Relaxed structures: GaAs0.5625Sb0.4375/Al0.9375Ga0.0625As on GaAs0.625Sb0.375(001)

Each layer is strained to the substrate's lattice, and an alloy is one quasirandom cell.

A superlattice of the two layers (Al23As39Ga25Sb9), relaxed in r2SCAN:
96
Lattice="8.235 0 0 0 8.235 0 0 0 34.1489" pbc="T T T"
Ga 0.072 0.031 0.722
Ga 4.119 4.118 0.84
Ga 8.232 4.088 0.804
Ga 4.03 8.231 0.762
As 2.036 0.015 2.189
Sb 6.188 0.003 2.242
As 2.042 4.104 2.196
As 6.193 4.093 2.245
Ga 1.991 6.174 3.549
Ga 2.052 2.063 3.614
Ga 6.275 6.074 3.696
Ga 6.177 2.134 3.755
As 0.049 2.074 5.076
As 4.061 2.078 5.082
As 0.068 6.159 5.079
Sb 4.08 6.163 5.124
Ga 0.084 0.006 6.463
Ga 0.104 4.112 6.482
Ga 4.017 0.12 6.571
Ga 4.004 4.003 6.594
As 2.018 0.036 8.004
Sb 6.202 0.042 8.023
As 2.018 4.082 8.009
Sb 6.205 4.079 8.025
Ga 2.052 6.163 9.35
Ga 1.966 2.075 9.461
Ga 6.17 6.18 9.55
Ga 6.298 2.059 9.667
As 0.075 2.082 11.045
Sb 0.056 6.166 11.037
Sb 4.052 6.157 11.048
Sb 4.074 2.072 11.051
Ga 0.116 0.112 12.49
Ga 3.989 -0.001 12.61
Ga 0.034 4.018 12.572
Ga 4.1 4.111 12.684
As 2.01 0.036 14.05
Sb 6.211 0.023 13.99
As 2.026 4.084 14.046
As 6.22 4.071 14.007
Ga 6.305 6.077 15.426
Ga 1.947 6.171 15.382
Ga 2.05 2.067 15.498
Ga 6.181 2.131 15.541
As 0.009 2.075 16.921
As 4.106 2.079 16.914
As 0.018 6.157 16.915
Sb 4.115 6.162 16.854
Al 8.233 0.006 18.286
Al 0.018 4.11 18.319
Al 4.122 0.09 18.352
Al 4.101 4.033 18.388
As 2.043 0.015 19.706
As 6.195 0.016 19.709
As 2.041 4.102 19.749
As 6.195 4.104 19.715
Al 2.04 2.051 21.124
Al 6.196 2.059 21.114
Al 2.058 6.184 21.094
Al 6.178 6.178 21.086
As 4.121 2.056 22.479
As 8.232 2.056 22.515
As 4.12 6.18 22.473
As 8.233 6.18 22.478
Al 0.001 4.127 23.874
Al 4.117 4.121 23.862
Al 4.118 8.233 23.865
Al 8.234 8.227 23.878
As 6.174 0.001 25.247
As 6.174 4.118 25.247
As 2.062 4.12 25.251
As 2.061 8.234 25.251
Al 2.059 2.059 26.635
Al 6.175 2.057 26.635
Al 2.06 6.178 26.635
Ga 6.175 6.179 26.636
As 4.119 2.056 28.018
As 8.233 2.056 28.018
As 0 6.18 28.023
As 4.116 6.18 28.02
Al 8.233 0.001 29.411
Al 4.125 4.12 29.391
Al 8.226 4.116 29.397
Al 4.118 8.234 29.406
As 2.061 4.123 30.752
As 6.171 4.121 30.789
As 2.062 8.23 30.795
As 6.172 8.231 30.795
Al 2.075 2.082 32.143
Al 6.16 2.06 32.166
Al 2.055 6.153 32.165
Al 6.175 6.175 32.187
As 0.012 2.08 33.5
As 4.106 2.076 33.554
As 0.009 6.157 33.551
As 4.104 6.156 33.553
